Relaxed structures from a DFT study of these cases:
- the reaction Al* + 3 F* → AlF3(g) at the added Al atom (originally bonded to 5 F) on α-AlF3(01-12) with one added AlF3 unit
- the reaction Al(PMe3)* + 3 F* → AlF3(PMe3)(g) at the added Al atom (originally bonded to 5 F) on α-AlF3(01-12) with one added AlF3 unit
- the reaction Al* + PMe3(g) → Al(PMe3)* at the added Al atom (originally bonded to 5 F) on α-AlF3(01-12) with one added AlF3 unit
- the etch reaction AlF3(s) + PMe3(g) → AlF3(PMe3)(g) of bulk AlF3 (R-3c)
- the reaction Al* + 3 F* + PMe3(g) → AlF3(PMe3)(g) at the added Al atom (originally bonded to 5 F) on α-AlF3(01-12) with one added AlF3 unit
- the added Al atom (originally bonded to 5 F) carrying 1 PMe3 on α-AlF3(01-12) with one added AlF3 unit

They can include metastable forms and reference structures, such as a clean host or a free molecule. Learned potentials proposed many of the starting structures, and made any amorphous part.

A slab (Al49C3F147H9P), relaxed in r2SCAN+rVV10 with the first 56 atoms held:
209
Lattice="13.872 0 0 0.5614 13.8607 0 0 0 32.5" pbc="T T F"
F 6.68 0.451 6
F 13.616 0.451 6.001
F 3.353 3.916 6
F 10.285 3.914 6.001
F 6.958 7.379 6.001
F 13.898 7.383 6
F 3.633 10.847 6
F 10.57 10.849 6.001
F 1.965 0.369 7.363
F 8.901 0.369 7.363
F 3.991 1.794 7.396
F 10.927 1.794 7.397
F 5.574 3.834 7.363
F 12.509 3.834 7.362
F 0.663 5.26 7.395
F 7.6 5.259 7.396
F 2.246 7.3 7.363
F 9.181 7.299 7.362
F 4.272 8.725 7.396
F 11.207 8.725 7.395
F 5.854 10.765 7.363
F 12.791 10.765 7.363
F 0.944 12.19 7.396
F 7.88 12.19 7.396
Al 0.153 0.141 7.579
Al 7.089 0.141 7.579
Al 3.762 3.606 7.579
Al 10.697 3.606 7.58
Al 0.434 7.072 7.579
Al 7.37 7.071 7.579
Al 4.042 10.536 7.579
Al 10.978 10.537 7.579
Al 3.605 0.18 7.966
Al 10.541 0.18 7.967
Al 0.277 3.646 7.966
Al 7.214 3.645 7.967
Al 3.886 7.111 7.966
Al 10.822 7.111 7.965
Al 0.559 10.576 7.966
Al 7.494 10.576 7.966
F 6.93 1.913 8.076
F 13.866 1.913 8.076
F 2.002 3.298 8.083
F 8.938 3.297 8.086
F 3.603 5.378 8.076
F 10.539 5.378 8.075
F 5.611 6.763 8.085
F 12.546 6.763 8.082
F 7.211 8.843 8.075
F 14.147 8.843 8.077
F 2.283 10.227 8.084
F 9.219 10.228 8.083
F 3.883 12.308 8.076
F 10.819 12.308 8.077
F 5.891 13.693 8.084
F 12.827 13.693 8.084
F 11.08 3.339 9.418
F 0.811 6.808 9.424
F 7.751 6.806 9.421
F 4.418 10.263 9.421
F 11.357 10.271 9.425
F 1.089 13.733 9.422
F 8.03 13.73 9.423
F 4.121 3.358 9.457
F 3.286 0.608 9.607
F 10.234 0.602 9.617
F 6.903 4.071 9.613
F 13.853 4.074 9.616
F 3.575 7.521 9.62
F 10.509 7.537 9.614
F 7.182 10.998 9.616
F 14.118 11.001 9.616
F 5.46 0.587 10.882
F 12.395 0.6 10.891
F 0.667 2.015 10.878
F 7.617 2.009 10.873
F 2.136 4.064 10.94
F 9.071 4.067 10.859
F 4.277 5.477 10.934
F 11.212 5.485 10.88
F 5.738 7.527 10.873
F 12.672 7.535 10.878
F 7.885 8.947 10.884
F 0.947 8.95 10.883
F 2.409 10.995 10.886
F 9.347 10.994 10.881
F 4.553 12.401 10.854
F 11.497 12.412 10.887
Al 0.274 0.278 11.138
Al 7.214 0.275 11.141
Al 10.817 3.743 11.133
Al 0.553 7.209 11.142
Al 7.487 7.204 11.136
Al 4.162 10.668 11.138
Al 11.099 10.673 11.141
Al 3.889 3.735 11.218
Al 3.74 0.27 11.323
Al 7.359 3.741 11.341
Al 10.96 7.213 11.35
Al 10.681 0.281 11.355
Al 0.415 3.748 11.353
Al 4.024 7.207 11.36
Al 0.695 10.677 11.352
Al 7.633 10.675 11.352
F 3.494 2.016 11.62
F 10.427 2.044 11.613
F 5.622 3.396 11.608
F 12.529 3.421 11.595
F 7.108 5.506 11.611
F 14.029 5.514 11.613
F 2.267 6.895 11.621
F 9.207 6.89 11.613
F 3.773 8.976 11.611
F 10.71 8.976 11.617
F 5.879 10.352 11.614
F 12.815 10.352 11.616
F 7.385 12.436 11.615
F 14.315 12.44 11.616
F 2.549 13.805 11.6
F 9.493 13.808 11.611
F 6.923 0.729 12.88
F 13.865 0.741 12.883
F 10.515 4.208 12.872
F 7.176 7.675 12.87
F 14.113 7.683 12.878
F 3.861 11.138 12.883
F 10.791 11.137 12.882
F 7.797 3.471 13.045
F 3.641 4.15 12.963
F 4.663 13.776 13.034
F 11.066 0.009 13.076
F 0.752 3.465 13.067
F 11.352 6.944 13.071
F 4.423 6.98 13.078
F 1.084 10.405 13.074
F 8.023 10.411 13.075
F 4.271 2.06 14.251
F 5.778 4.112 14.34
F 9.062 0.643 14.442
F 11.204 2.143 14.412
F 12.654 4.105 14.445
F 0.925 5.618 14.404
F 7.899 5.618 14.402
F 2.395 7.584 14.438
F 9.337 7.582 14.411
F 11.484 9.078 14.426
F 6.008 11.049 14.42
F 12.941 11.034 14.431
F 1.219 12.54 14.404
F 8.179 12.54 14.441
Al 0.368 0.414 14.536
Al 7.321 0.419 14.541
F 2.126 0.614 14.52
Al 10.916 3.881 14.521
Al 0.654 7.35 14.524
Al 7.595 7.35 14.513
F 4.552 9.084 14.455
Al 4.269 10.819 14.534
Al 11.197 10.815 14.531
Al 4.044 3.812 14.703
Al 3.917 0.387 14.811
Al 10.821 0.401 14.92
Al 0.559 3.863 14.903
Al 7.489 3.867 14.868
Al 4.162 7.312 14.916
Al 11.097 7.329 14.911
Al 0.835 10.796 14.912
Al 7.774 10.796 14.918
F 5.679 0.051 15.031
F 2.311 3.513 15.017
F 12.616 0.075 15.097
F 0.224 2.053 15.138
F 7.173 2.075 15.091
F 9.293 3.554 15.096
F 3.846 5.548 15.096
F 10.781 5.531 15.122
F 5.979 7.018 15.111
F 12.897 7.032 15.105
F 0.525 8.999 15.136
F 7.462 8.995 15.121
F 2.64 10.506 15.101
F 9.573 10.485 15.108
F 11.068 12.459 15.138
F 4.145 12.476 15.168
F 3.746 0.92 16.45
F 4.405 3.368 16.401
F 10.555 0.821 16.507
F 0.29 4.286 16.492
F 7.23 4.288 16.469
F 3.893 7.723 16.512
F 10.793 7.731 16.498
F 0.563 11.225 16.496
F 7.469 11.187 16.504
F 6.036 1.264 17.517
Al 4.61 2.123 17.701
H 5.857 5.72 17.736
H 4.242 5.763 18.451
F 3.334 1.857 18.738
H 7.858 3.8 18.674
C 5.295 5.569 18.656
P 5.523 3.853 19.201
H 5.643 6.268 19.417
C 7.285 3.695 19.593
H 7.472 2.705 20.008
H 7.592 4.456 20.313
H 3.612 3.925 20.658
C 4.681 3.775 20.808
H 4.819 2.785 21.243
H 5.07 4.532 21.491

A slab (Al49C3F147H9P), relaxed in r2SCAN+rVV10 with the first 56 atoms held:
209
Lattice="13.872 0 0 0.5614 13.8607 0 0 0 32.5" pbc="T T F"
F 6.68 0.451 6
F 13.616 0.451 6.001
F 3.353 3.916 6
F 10.285 3.914 6.001
F 6.958 7.379 6.001
F 13.898 7.383 6
F 3.633 10.847 6
F 10.57 10.849 6.001
F 1.965 0.369 7.363
F 8.901 0.369 7.363
F 3.991 1.794 7.396
F 10.927 1.794 7.397
F 5.574 3.834 7.363
F 12.509 3.834 7.362
F 0.663 5.26 7.395
F 7.6 5.259 7.396
F 2.246 7.3 7.363
F 9.181 7.299 7.362
F 4.272 8.725 7.396
F 11.207 8.725 7.395
F 5.854 10.765 7.363
F 12.791 10.765 7.363
F 0.944 12.19 7.396
F 7.88 12.19 7.396
Al 0.153 0.141 7.579
Al 7.089 0.141 7.579
Al 3.762 3.606 7.579
Al 10.697 3.606 7.58
Al 0.434 7.072 7.579
Al 7.37 7.071 7.579
Al 4.042 10.536 7.579
Al 10.978 10.537 7.579
Al 3.605 0.18 7.966
Al 10.541 0.18 7.967
Al 0.277 3.646 7.966
Al 7.214 3.645 7.967
Al 3.886 7.111 7.966
Al 10.822 7.111 7.965
Al 0.559 10.576 7.966
Al 7.494 10.576 7.966
F 6.93 1.913 8.076
F 13.866 1.913 8.076
F 2.002 3.298 8.083
F 8.938 3.297 8.086
F 3.603 5.378 8.076
F 10.539 5.378 8.075
F 5.611 6.763 8.085
F 12.546 6.763 8.082
F 7.211 8.843 8.075
F 14.147 8.843 8.077
F 2.283 10.227 8.084
F 9.219 10.228 8.083
F 3.883 12.308 8.076
F 10.819 12.308 8.077
F 5.891 13.693 8.084
F 12.827 13.693 8.084
F 11.074 3.339 9.419
F 0.812 6.809 9.421
F 7.748 6.805 9.424
F 4.421 10.261 9.42
F 11.358 10.27 9.424
F 1.088 13.737 9.427
F 8.035 13.728 9.419
F 4.118 3.358 9.462
F 3.287 0.61 9.607
F 10.239 0.602 9.619
F 6.904 4.067 9.616
F 13.849 4.076 9.612
F 3.574 7.519 9.62
F 10.505 7.538 9.614
F 7.183 10.999 9.615
F 14.118 11 9.616
F 4.559 12.401 10.85
F 5.462 0.585 10.872
F 12.401 0.603 10.9
F 0.665 2.016 10.885
F 7.619 2.009 10.87
F 2.135 4.066 10.941
F 9.063 4.063 10.867
F 4.272 5.474 10.939
F 11.206 5.486 10.878
F 5.735 7.523 10.879
F 12.668 7.538 10.871
F 7.881 8.944 10.882
F 0.948 8.952 10.879
F 2.411 10.993 10.88
F 9.349 10.993 10.877
F 11.5 12.412 10.885
Al 7.218 0.275 11.132
Al 10.81 3.744 11.134
Al 0.549 7.213 11.135
Al 7.485 7.201 11.141
Al 4.163 10.667 11.135
Al 11.101 10.673 11.14
Al 0.28 0.276 11.151
Al 3.886 3.734 11.228
Al 3.745 0.268 11.321
Al 0.409 3.753 11.34
Al 10.958 7.213 11.349
Al 7.635 10.673 11.349
Al 10.687 0.281 11.357
Al 7.354 3.737 11.355
Al 4.021 7.204 11.36
Al 0.697 10.678 11.353
F 3.494 2.013 11.625
F 10.426 2.043 11.616
F 5.618 3.392 11.612
F 12.522 3.425 11.589
F 7.106 5.503 11.616
F 14.022 5.521 11.601
F 2.262 6.897 11.618
F 9.205 6.889 11.612
F 3.774 8.974 11.61
F 10.709 8.976 11.616
F 12.816 10.35 11.616
F 5.881 10.352 11.612
F 7.389 12.437 11.614
F 14.317 12.436 11.614
F 2.559 13.798 11.597
F 9.496 13.808 11.611
F 6.917 0.744 12.865
F 13.892 0.711 12.902
F 10.492 4.21 12.868
F 7.18 7.669 12.878
F 14.104 7.691 12.869
F 3.86 11.141 12.876
F 10.793 11.14 12.879
F 0.745 3.488 13.046
F 3.654 4.141 12.981
F 4.676 13.779 13.034
F 11.088 0.012 13.076
F 7.757 3.463 13.072
F 11.348 6.942 13.071
F 4.413 6.963 13.077
F 1.089 10.415 13.077
F 8.029 10.398 13.069
F 4.25 2.053 14.29
F 9.082 0.646 14.396
F 11.217 2.154 14.423
F 5.753 4.07 14.436
F 12.63 4.151 14.39
F 0.914 5.629 14.403
F 7.878 5.606 14.422
F 2.389 7.583 14.433
F 9.332 7.572 14.419
F 4.554 9.076 14.419
F 11.486 9.078 14.413
F 6.015 11.038 14.407
F 12.948 11.039 14.431
F 1.234 12.547 14.441
F 8.202 12.532 14.4
Al 7.349 0.409 14.504
Al 10.9 3.889 14.515
Al 7.589 7.34 14.525
Al 0.647 7.361 14.512
Al 4.274 10.806 14.521
Al 11.204 10.816 14.527
Al 0.385 0.429 14.579
F 2.143 0.627 14.555
Al 4.012 3.805 14.741
Al 3.937 0.364 14.811
Al 10.835 0.404 14.917
Al 0.512 3.872 14.865
Al 7.481 3.854 14.925
Al 4.16 7.312 14.906
Al 11.092 7.332 14.911
Al 0.841 10.803 14.919
Al 7.782 10.791 14.904
F 5.713 0.037 15.024
F 0.151 2.094 15.05
F 2.26 3.536 14.987
F 12.623 0.077 15.122
F 7.192 2.034 15.145
F 9.288 3.543 15.095
F 3.832 5.548 15.121
F 10.766 5.535 15.133
F 5.966 7.02 15.104
F 12.894 7.036 15.103
F 0.524 9.003 15.131
F 7.464 8.993 15.128
F 2.647 10.498 15.101
F 9.579 10.481 15.104
F 11.073 12.461 15.132
F 4.157 12.461 15.153
F 3.87 0.814 16.48
F 10.531 0.823 16.497
F 4.185 3.312 16.473
F 0.216 4.295 16.461
F 7.248 4.275 16.517
F 10.809 7.749 16.497
F 3.898 7.766 16.493
F 0.56 11.199 16.51
F 7.477 11.22 16.482
F 1.702 1.718 17.187
H 1.602 5.733 17.522
Al 3.266 2.2 17.611
H 3.279 6.111 17.974
C 2.319 5.751 18.342
H 14.011 3.6 18.8
F 4.159 1.601 18.88
P 2.471 4.069 18.998
H 1.961 6.429 19.119
C 0.826 3.666 19.643
H 0.858 2.698 20.144
H 4.529 4.56 20.15
H 0.483 4.428 20.345
C 3.532 4.248 20.459
H 3.622 3.281 20.953
H 3.119 4.985 21.15

A slab (Al49C3F147H9P), relaxed in r2SCAN+rVV10 with the first 56 atoms held:
209
Lattice="13.872 0 0 0.5614 13.8607 0 0 0 32.5" pbc="T T F"
F 6.68 0.451 6
F 13.616 0.451 6.001
F 3.353 3.916 6
F 10.285 3.914 6.001
F 6.958 7.379 6.001
F 13.898 7.383 6
F 3.633 10.847 6
F 10.57 10.849 6.001
F 1.965 0.369 7.363
F 8.901 0.369 7.363
F 3.991 1.794 7.396
F 10.927 1.794 7.397
F 5.574 3.834 7.363
F 12.509 3.834 7.362
F 0.663 5.26 7.395
F 7.6 5.259 7.396
F 2.246 7.3 7.363
F 9.181 7.299 7.362
F 4.272 8.725 7.396
F 11.207 8.725 7.395
F 5.854 10.765 7.363
F 12.791 10.765 7.363
F 0.944 12.19 7.396
F 7.88 12.19 7.396
Al 0.153 0.141 7.579
Al 7.089 0.141 7.579
Al 3.762 3.606 7.579
Al 10.697 3.606 7.58
Al 0.434 7.072 7.579
Al 7.37 7.071 7.579
Al 4.042 10.536 7.579
Al 10.978 10.537 7.579
Al 3.605 0.18 7.966
Al 10.541 0.18 7.967
Al 0.277 3.646 7.966
Al 7.214 3.645 7.967
Al 3.886 7.111 7.966
Al 10.822 7.111 7.965
Al 0.559 10.576 7.966
Al 7.494 10.576 7.966
F 6.93 1.913 8.076
F 13.866 1.913 8.076
F 2.002 3.298 8.083
F 8.938 3.297 8.086
F 3.603 5.378 8.076
F 10.539 5.378 8.075
F 5.611 6.763 8.085
F 12.546 6.763 8.082
F 7.211 8.843 8.075
F 14.147 8.843 8.077
F 2.283 10.227 8.084
F 9.219 10.228 8.083
F 3.883 12.308 8.076
F 10.819 12.308 8.077
F 5.891 13.693 8.084
F 12.827 13.693 8.084
F 4.103 3.346 9.447
F 11.04 3.349 9.421
F 0.805 6.807 9.414
F 7.748 6.807 9.426
F 4.418 10.26 9.42
F 11.347 10.268 9.423
F 8.038 13.736 9.423
F 1.075 13.763 9.463
F 3.3 0.616 9.609
F 10.245 0.607 9.619
F 13.904 4.049 9.616
F 6.96 4.07 9.624
F 3.562 7.542 9.608
F 10.504 7.531 9.615
F 7.176 10.994 9.618
F 14.115 10.972 9.62
F 4.569 12.395 10.843
F 5.477 0.6 10.854
F 12.402 0.595 10.944
F 7.658 2.011 10.904
F 4.275 5.479 10.853
F 11.209 5.483 10.898
F 5.733 7.529 10.86
F 12.661 7.545 10.891
F 0.932 8.918 10.901
F 7.874 8.947 10.902
F 2.402 10.969 10.885
F 9.333 10.994 10.885
F 11.489 12.407 10.878
F 0.699 2.008 11.003
F 9.09 4.096 10.976
Al 7.218 0.279 11.142
F 2.136 4.047 11.08
Al 0.542 7.191 11.134
Al 7.476 7.202 11.142
Al 4.154 10.667 11.135
Al 11.088 10.673 11.139
Al 0.286 0.253 11.23
Al 3.921 3.731 11.191
Al 10.825 3.734 11.152
Al 3.762 0.264 11.324
Al 4.017 7.203 11.332
Al 10.947 7.215 11.349
Al 10.68 0.279 11.353
Al 0.389 3.739 11.36
Al 7.375 3.74 11.377
Al 0.687 10.648 11.36
Al 7.62 10.679 11.357
F 12.521 3.356 11.486
F 13.989 5.507 11.541
F 3.524 2.018 11.64
F 10.405 2.042 11.627
F 5.651 3.358 11.554
F 7.088 5.504 11.626
F 2.262 6.866 11.596
F 9.193 6.886 11.614
F 3.767 8.971 11.607
F 10.687 8.977 11.612
F 12.798 10.336 11.613
F 5.868 10.352 11.622
F 7.376 12.443 11.618
F 14.316 12.395 11.617
F 2.587 13.769 11.596
F 9.485 13.799 11.609
F 6.897 0.741 12.896
F 3.865 4.231 12.903
F 10.735 4.19 12.942
F 14.101 7.525 12.915
F 7.16 7.662 12.883
F 10.771 11.137 12.878
F 3.844 11.157 12.879
F 0.027 0.627 12.969
F 4.427 6.972 13.041
F 4.799 13.774 13.016
F 7.752 3.485 13.111
F 0.39 3.687 13.14
F 11.322 6.96 13.073
F 1.065 10.271 13.064
F 7.988 10.42 13.09
F 11.579 13.845 13.069
F 2.205 0.644 14.208
F 1.231 12.395 14.237
F 4.371 2.081 14.286
F 2.352 7.508 14.33
F 11.274 2.136 14.376
F 9.298 7.596 14.417
F 4.513 9.088 14.4
F 11.439 9.076 14.439
F 12.919 10.991 14.411
Al 7.295 0.43 14.549
F 9.047 0.623 14.459
F 2.309 3.436 14.49
F 7.888 5.621 14.475
Al 7.556 7.349 14.535
Al 4.233 10.833 14.53
Al 11.177 10.817 14.526
F 5.974 11.047 14.467
F 8.1 12.552 14.451
Al 4.055 3.843 14.64
Al 10.985 3.852 14.624
F 5.799 4.119 14.552
Al 0.631 7.308 14.582
Al 0.463 0.255 14.71
Al 3.873 0.416 14.763
Al 10.846 0.383 14.889
Al 0.633 3.725 14.95
F 0.885 5.554 14.924
Al 4.121 7.324 14.863
Al 11.047 7.34 14.904
Al 0.823 10.767 14.888
Al 7.745 10.794 14.931
F 0.204 2.028 15.019
Al 7.534 3.866 14.975
F 3.784 5.561 15.028
F 13.142 13.855 15.029
F 9.343 3.516 15.108
F 10.764 5.537 15.094
F 5.926 7.029 15.105
F 12.846 7.03 15.101
F 7.427 8.997 15.144
F 2.636 10.488 15.135
F 9.542 10.494 15.101
F 5.642 0.129 15.175
F 7.199 2.059 15.183
F 12.693 4.05 15.171
F 0.536 8.95 15.168
F 11.041 12.446 15.158
F 4.127 12.514 15.159
F 0.979 -0.001 16.297
F 3.414 1.045 16.412
F 3.862 3.457 16.365
F 3.767 7.746 16.438
F 10.587 0.862 16.473
F 10.767 7.708 16.505
F 0.51 11.158 16.478
F 7.471 11.202 16.523
F 7.377 4.26 16.583
F 1.307 3.532 16.662
Al 2.708 2.45 17.357
H 12.952 0.759 17.457
H 12.876 2.399 18.13
C 13.168 1.367 18.329
H 1.758 12.804 18.291
P 1.059 1.3 18.74
F 3.539 2.825 18.747
C 1.985 13.433 19.149
H 12.58 0.999 19.171
H 3.039 13.334 19.409
H 1.379 13.129 20.004
H 0.874 3.209 20.215
C 1.14 2.159 20.341
H 2.159 2.116 20.722
H 0.451 1.699 21.051

A molecule (AlC3F3H9P), relaxed in r2SCAN+rVV10:
17
AlC3F3H9P
Al 0.005 2.02 1.228
F -1.482 1.965 1.963
F 0.18 3.155 0.029
F 1.314 1.812 2.227
P 0.003 -0.043 -0.029
C -1.265 -0.09 -1.324
C -0.309 -1.502 1.002
C 1.57 -0.379 -0.877
H -2.246 0.036 -0.867
H -1.236 -1.033 -1.872
H -1.101 0.738 -2.014
H -0.309 -2.416 0.405
H -1.273 -1.389 1.497
H 0.463 -1.569 1.769
H 2.373 -0.422 -0.141
H 1.528 -1.32 -1.427
H 1.785 0.436 -1.568
